Relaxed crystal structures

TaFeRuAl (F-43m), relaxed in r2SCAN:
{"group": "F-43m", "cell": {"a": 6.023}, "sites": [["Ru", "4c", 0.25, 0.25, 0.25], ["Fe", "4d", 0.75, 0.75, 0.75], ["Ta", "4b", 0.5, 0.5, 0.5], ["Al", "4a", 0, 0, 0]]}

HfRuOsSi (F-43m), relaxed in r2SCAN:
{"group": "F-43m", "cell": {"a": 6.17}, "sites": [["Ru", "4c", 0.25, 0.25, 0.25], ["Os", "4d", 0.75, 0.75, 0.75], ["Hf", "4b", 0.5, 0.5, 0.5], ["Si", "4a", 0, 0, 0]]}

TiRuOsSi (F-43m), relaxed in r2SCAN:
{"group": "F-43m", "cell": {"a": 5.983}, "sites": [["Ru", "4c", 0.25, 0.25, 0.25], ["Os", "4d", 0.75, 0.75, 0.75], ["Ti", "4b", 0.5, 0.5, 0.5], ["Si", "4a", 0, 0, 0]]}
